Relaxed surfaces of Y2SiTe (R-3m)

Miller indices refer to the conventional cell with roughly a = 4.2 Å, c = 21.3 Å. A slab's termination, or an adsorbate's site, needn't be the most stable one. Unless it was free, the lattice is the bulk crystal's, which may come from another functional.

A (10-14) slab (3 Si, 3 Te and 6 Y atoms), relaxed in RPBE:
12
Lattice="4.2596 0 0 0 8.7041 0 0 0 21.6538" pbc="T T F"
Te 2.13 2.249 7.612
Y 0 4.657 7.821
Si 2.13 6.577 7.791
Y 0 8.566 7.991
Y 2.13 6.736 10.738
Si 0 0 10.827
Te 0 4.352 10.827
Y 2.13 1.969 10.916
Y 0 0.138 13.663
Y 0 4.048 13.832
Si 2.13 2.127 13.863
Te 2.13 6.456 14.042

A (10-14) slab with S added as an adsorbate (1 S, 6 Si, 6 Te and 12 Y atoms), relaxed in RPBE with the first 14 atoms held:
25
Lattice="8.5193 0 0 0 8.7041 0 0 0 21.6538" pbc="T T F"
Te 2.13 2.249 6.362
Te 6.389 2.249 6.362
Si 2.13 6.577 6.541
Si 6.389 6.577 6.541
Y 0 4.657 6.571
Y 4.26 4.657 6.571
Y 0 8.566 6.741
Y 4.26 8.566 6.741
Y 2.13 6.736 9.488
Y 6.389 6.736 9.488
Si 0 0 9.577
Si 4.26 0 9.577
Te 0 4.352 9.577
Te 4.26 4.352 9.577
Y 2.129 1.998 9.616
Y 6.39 1.981 9.665
Y 4.362 0.042 12.389
Y 8.417 0.04 12.387
Si 2.131 1.941 12.48
Si 6.391 2.089 12.616
Y 0.075 3.995 12.675
Y 4.186 3.994 12.677
Te 2.13 6.525 12.669
Te 6.39 6.343 12.804
S 2.13 3.187 14.324
